Relaxed structures: SrPtZn

Films of SrPtZn with (010) faces were cut to different thicknesses. Each has the bulk's composition, and bare surfaces. The in-plane lattice was held at the bulk's, and all atoms relaxed.

SrPtZn (Pnma), relaxed in PBEsol (our DFT code):
{"group": "Pnma", "cell": {"a": 7.338, "b": 4.444, "c": 7.776}, "sites": [["Pt", "4c", 0.2023, 0.75, 0.5998], ["Sr", "4c", 0.0087, 0.25, 0.8078], ["Zn", "4c", 0.1643, 0.25, 0.4203]]}

SrPtZn (Pnma), relaxed in r2SCAN+SOC (our DFT code):
{"group": "Pnma", "cell": {"a": 7.435, "b": 4.493, "c": 7.787}, "sites": [["Pt", "4c", 0.2007, 0.75, 0.5971], ["Sr", "4c", 0.0078, 0.25, 0.807], ["Zn", "4c", 0.1651, 0.25, 0.4195]]}

SrPtZn (Pnma), relaxed in AM05 (SIESTA):
{"group": "Pnma", "cell": {"a": 7.382, "b": 4.499, "c": 7.715}, "sites": [["Pt", "4c", 0.1978, 0.75, 0.595], ["Sr", "4c", 0.006, 0.25, 0.807], ["Zn", "4c", 0.1673, 0.25, 0.4182]]}

The (010) surface of SrPtZn (Pnma), 4.4 Å film, relaxed in r2SCAN (our DFT code):
12
Lattice="7.8451 0 0 0 7.4281 0 0 0 15.222" pbc="T T F"
Sr 2.794 3.549 6.201
Sr 1.128 7.263 6.201
Zn 6.382 2.597 6.5
Zn 5.385 6.311 6.5
Pt 4.493 1.199 7.244
Pt 7.274 4.914 7.244
Pt 0.571 2.515 7.978
Pt 3.352 6.229 7.978
Zn 2.46 1.117 8.722
Zn 1.463 4.831 8.722
Sr 6.717 0.165 9.021
Sr 5.051 3.879 9.021

The (010) surface of SrPtZn (Pnma), 4.4 Å film, relaxed in PBEsol (our DFT code):
12
Lattice="7.7754 0 0 0 7.3377 0 0 0 15.222" pbc="T T F"
Sr 2.724 3.539 6.239
Sr 1.164 7.208 6.239
Zn 6.313 2.567 6.46
Zn 5.35 6.235 6.46
Pt 4.415 1.189 7.213
Pt 7.248 4.858 7.213
Pt 0.528 2.48 8.009
Pt 3.36 6.149 8.009
Zn 2.426 1.102 8.762
Zn 1.462 4.771 8.762
Sr 6.611 0.129 8.983
Sr 5.052 3.798 8.983

The (010) surface of SrPtZn (Pnma), 4.4 Å film, relaxed in r2SCAN+SOC (our DFT code):
12
Lattice="7.7873 0 0 0 7.4337 0 0 0 15.222" pbc="T T F"
Sr 2.76 3.57 6.202
Sr 1.134 7.287 6.202
Zn 6.327 2.596 6.488
Zn 5.354 6.313 6.488
Pt 4.444 1.188 7.222
Pt 7.237 4.904 7.222
Pt 0.55 2.529 8
Pt 3.343 6.246 8
Zn 2.433 1.121 8.734
Zn 1.46 4.837 8.734
Sr 6.653 0.147 9.02
Sr 5.028 3.863 9.02

The (010) surface of SrPtZn (Pnma), 4.4 Å film, relaxed in AM05 (SIESTA):
12
Lattice="7.7141 0 0 0 7.3835 0 0 0 15.222" pbc="T T F"
Sr 2.646 3.606 6.268
Sr 1.211 7.298 6.268
Zn 6.286 2.546 6.422
Zn 5.285 6.238 6.422
Pt 4.345 1.178 7.128
Pt 7.226 4.87 7.128
Pt 0.488 2.514 8.095
Pt 3.369 6.205 8.095
Zn 2.429 1.145 8.8
Zn 1.428 4.837 8.8
Sr 6.504 0.085 8.954
Sr 5.068 3.777 8.954

The (010) surface of SrPtZn (Pnma), 6.7 Å film, relaxed in r2SCAN (our DFT code):
18
Lattice="7.8451 0 0 0 7.4281 0 0 0 17.4441" pbc="T T F"
Zn 7.06 2.577 6.532
Sr 2.435 3.621 6.475
Zn 4.707 6.291 6.532
Sr 1.487 7.335 6.475
Pt 4.701 1.456 6.642
Pt 7.067 5.17 6.642
Sr 6.403 0.12 8.722
Zn 3.278 1.202 8.722
Pt 0.829 2.158 8.722
Sr 5.365 3.834 8.722
Zn 0.645 4.916 8.722
Pt 3.094 5.872 8.722
Pt 4.701 1.456 10.802
Pt 7.067 5.17 10.802
Zn 7.06 2.577 10.912
Zn 4.707 6.291 10.912
Sr 2.435 3.621 10.969
Sr 1.487 7.335 10.969

The (010) surface of SrPtZn (Pnma), 6.7 Å film, relaxed in PBEsol (our DFT code):
18
Lattice="7.7754 0 0 0 7.3377 0 0 0 17.4441" pbc="T T F"
Zn 6.993 2.533 6.549
Sr 2.407 3.583 6.498
Zn 4.67 6.202 6.549
Sr 1.48 7.252 6.498
Pt 4.648 1.439 6.648
Pt 7.015 5.108 6.648
Sr 6.339 0.112 8.722
Zn 3.24 1.195 8.722
Pt 0.81 2.141 8.722
Sr 5.324 3.781 8.722
Zn 0.648 4.864 8.722
Pt 3.077 5.81 8.722
Pt 4.648 1.439 10.796
Pt 7.015 5.108 10.796
Zn 6.993 2.533 10.895
Sr 2.407 3.583 10.946
Zn 4.67 6.202 10.895
Sr 1.48 7.252 10.946

The (010) surface of SrPtZn (Pnma), 6.7 Å film, relaxed in r2SCAN+SOC (our DFT code):
18
Lattice="7.7873 0 0 0 7.4337 0 0 0 17.4441" pbc="T T F"
Zn 6.992 2.571 6.529
Sr 2.413 3.636 6.465
Zn 4.689 6.288 6.529
Sr 1.48 7.353 6.465
Pt 4.652 1.439 6.635
Pt 7.029 5.156 6.635
Sr 6.354 0.112 8.722
Zn 3.24 1.221 8.722
Pt 0.805 2.176 8.722
Sr 5.327 3.829 8.722
Zn 0.654 4.938 8.722
Pt 3.089 5.893 8.722
Pt 4.652 1.439 10.809
Pt 7.029 5.156 10.809
Zn 6.992 2.571 10.915
Zn 4.689 6.288 10.915
Sr 2.413 3.636 10.979
Sr 1.48 7.353 10.979

The (010) surface of SrPtZn (Pnma), 6.7 Å film, relaxed in AM05 (SIESTA):
18
Lattice="7.7141 0 0 0 7.3835 0 0 0 17.4441" pbc="T T F"
Zn 6.893 2.512 6.491
Sr 2.361 3.642 6.48
Zn 4.678 6.204 6.491
Sr 1.497 7.334 6.48
Pt 4.562 1.396 6.62
Pt 7.01 5.087 6.62
Sr 6.267 0.1 8.722
Zn 3.19 1.272 8.722
Pt 0.76 2.203 8.722
Sr 5.305 3.791 8.722
Zn 0.667 4.963 8.722
Pt 3.097 5.895 8.722
Pt 4.562 1.396 10.824
Pt 7.01 5.087 10.824
Zn 6.893 2.512 10.953
Sr 2.361 3.642 10.964
Zn 4.678 6.204 10.953
Sr 1.497 7.334 10.964

The (010) surface of SrPtZn (Pnma), 8.9 Å film, relaxed in r2SCAN (our DFT code):
24
Lattice="7.8451 0 0 0 7.4281 0 0 0 19.6661" pbc="T T F"
Sr 2.496 3.654 6.447
Sr 1.427 7.368 6.447
Zn 7.06 2.604 6.508
Zn 4.708 6.318 6.508
Pt 4.73 1.488 6.663
Pt 7.038 5.202 6.663
Pt 0.788 2.19 8.608
Pt 3.135 5.904 8.608
Zn 3.297 1.234 8.724
Zn 0.626 4.948 8.724
Sr 6.332 0.104 8.783
Sr 5.435 3.818 8.783
Zn 7.219 2.48 10.943
Sr 2.41 3.61 10.883
Zn 4.549 6.194 10.943
Sr 1.513 7.324 10.883
Pt 4.711 1.524 11.058
Pt 7.057 5.238 11.058
Pt 0.807 2.226 13.003
Pt 3.115 5.94 13.003
Sr 6.419 0.06 13.219
Zn 3.137 1.11 13.158
Sr 5.349 3.774 13.219
Zn 0.786 4.824 13.158

The (010) surface of SrPtZn (Pnma), 8.9 Å film, relaxed in PBEsol (our DFT code):
24
Lattice="7.7754 0 0 0 7.3377 0 0 0 19.6661" pbc="T T F"
Zn 6.977 2.558 6.528
Sr 2.451 3.618 6.482
Zn 4.686 6.227 6.528
Sr 1.436 7.286 6.482
Pt 4.662 1.465 6.68
Pt 7.001 5.133 6.68
Pt 0.784 2.168 8.616
Pt 3.104 5.837 8.616
Sr 6.284 0.103 8.777
Zn 3.265 1.215 8.756
Sr 5.379 3.771 8.777
Zn 0.622 4.884 8.756
Zn 7.153 2.454 10.91
Sr 2.397 3.566 10.889
Zn 4.51 6.123 10.91
Sr 1.491 7.235 10.889
Pt 4.672 1.501 11.05
Pt 6.991 5.17 11.05
Pt 0.774 2.204 12.986
Pt 3.113 5.873 12.986
Zn 3.089 1.111 13.139
Zn 0.798 4.779 13.139
Sr 6.339 0.051 13.184
Sr 5.324 3.72 13.184

The (010) surface of SrPtZn (Pnma), 8.9 Å film, relaxed in r2SCAN+SOC (our DFT code):
24
Lattice="7.7873 0 0 0 7.4337 0 0 0 19.6661" pbc="T T F"
Sr 2.469 3.672 6.436
Sr 1.425 7.389 6.436
Zn 6.983 2.603 6.499
Zn 4.698 6.32 6.499
Pt 4.676 1.471 6.649
Pt 7.005 5.187 6.649
Pt 0.768 2.207 8.601
Pt 3.126 5.923 8.601
Zn 3.264 1.244 8.724
Zn 0.63 4.961 8.724
Sr 6.285 0.097 8.783
Sr 5.396 3.814 8.783
Zn 7.157 2.473 10.942
Sr 2.392 3.62 10.883
Zn 4.524 6.19 10.942
Sr 1.502 7.336 10.883
Pt 4.661 1.51 11.065
Pt 7.019 5.227 11.065
Pt 0.782 2.246 13.017
Pt 3.111 5.963 13.017
Sr 6.363 0.045 13.231
Zn 3.089 1.114 13.167
Sr 5.318 3.762 13.231
Zn 0.804 4.83 13.167

The (010) surface of SrPtZn (Pnma), 8.9 Å film, relaxed in AM05 (SIESTA):
24
Lattice="7.7141 0 0 0 7.3835 0 0 0 19.6661" pbc="T T F"
Zn 6.873 2.51 6.466
Sr 2.4 3.661 6.451
Zn 4.698 6.202 6.466
Sr 1.457 7.353 6.451
Pt 4.566 1.394 6.637
Pt 7.005 5.086 6.637
Pt 0.731 2.215 8.605
Pt 3.126 5.907 8.605
Sr 6.221 0.073 8.767
Zn 3.22 1.259 8.751
Sr 5.35 3.765 8.767
Zn 0.637 4.95 8.751
Zn 7.077 2.433 10.915
Sr 2.364 3.619 10.9
Zn 4.494 6.125 10.915
Sr 1.493 7.311 10.9
Pt 4.588 1.477 11.062
Pt 6.983 5.168 11.062
Pt 0.709 2.298 13.029
Pt 3.148 5.989 13.029
Sr 6.257 0.031 13.215
Zn 3.016 1.181 13.2
Sr 5.314 3.723 13.215
Zn 0.841 4.873 13.2
